Relaxed crystal structures

HfTi4N4 (I4/m), relaxed in r2SCAN:
{"group": "I4/m", "cell": {"a": 6.834, "c": 4.221}, "sites": [["Hf", "2a", 0, 0, 0], ["Ti", "8h", 0.1849, 0.3932, 0], ["N", "8h", 0.1027, 0.695, 0]]}

HfTi4N4 (C2/m), relaxed in r2SCAN:
{"group": "C2/m", "cell": {"a": 10.075, "b": 3.058, "c": 7.446, "beta": 119.89}, "sites": [["Hf", "2a", 0, 0, 0], ["Ti", "4i", 0.2026, 0, 0.8016], ["Ti", "4i", 0.3912, 0, 0.6042], ["N", "4i", 0.2057, 0, 0.3072], ["N", "4i", 0.3971, 0, 0.1048]]}

Hf5Sn3 (P63/mcm), relaxed in r2SCAN:
{"group": "P6_3/mcm", "cell": {"a": 8.407, "c": 5.705}, "sites": [["Hf", "4d", "1/3", "2/3", 0], ["Hf", "6g", 0.2456, 0, 0.25], ["Sn", "6g", 0.6075, 0, 0.25]]}

HfZrC (C2/m), relaxed in r2SCAN:
{"group": "C2/m", "cell": {"a": 10.795, "b": 3.311, "c": 5.738, "beta": 100.23}, "sites": [["Hf", "4i", 0.1162, 0, 0.3722], ["Zr", "4i", 0.3817, 0, 0.1271], ["C", "2a", 0, 0, 0], ["C", "2d", 0, 0.5, 0.5]]}

HfZrC (Imma), relaxed in r2SCAN:
{"group": "Imma", "cell": {"a": 6.577, "b": 6.623, "c": 9.339}, "sites": [["Hf", "8h", 0, 0.0147, 0.7587], ["Zr", "8i", 0.2401, 0.25, 0.9964], ["C", "4a", 0, 0, 0], ["C", "4d", 0.25, 0.25, 0.75]]}

Ti8C2N3 (C2/m), relaxed in r2SCAN:
{"group": "C2/m", "cell": {"a": 10.48, "b": 6.043, "c": 5.175, "beta": 109.97}, "sites": [["Ti", "4i", 0.1184, 0, 0.7433], ["Ti", "4i", 0.3772, 0, 0.2716], ["Ti", "8j", 0.1244, 0.2408, 0.2608], ["C", "4i", 0.252, 0, 0.5119], ["N", "2a", 0, 0, 0], ["N", "4h", 0, 0.2501, 0.5]]}

Ti8C2N3 (R-3m), relaxed in r2SCAN:
{"group": "R-3m", "cell": {"a": 6.025, "c": 14.692}, "sites": [["Ti", "6c", 0, 0, 0.2455], ["Ti", "18h", 0.5041, 0.4959, 0.2457], ["C", "3a", 0, 0, 0], ["C", "3b", 0, 0, 0.5], ["N", "9d", 0.5, 0, 0.5]]}

Ti8C2N3 (C2/m), relaxed in r2SCAN:
{"group": "C2/m", "cell": {"a": 10.452, "b": 6.04, "c": 5.995, "beta": 125.86}, "sites": [["Ti", "4i", 0.2478, 0, 0.738], ["Ti", "4i", 0.2496, 0, 0.2626], ["Ti", "8j", 0.0052, 0.244, 0.2599], ["N", "2a", 0, 0, 0], ["N", "4f", 0.25, 0.25, 0.5], ["C", "2c", 0, 0, 0.5], ["C", "2d", 0, 0.5, 0.5]]}
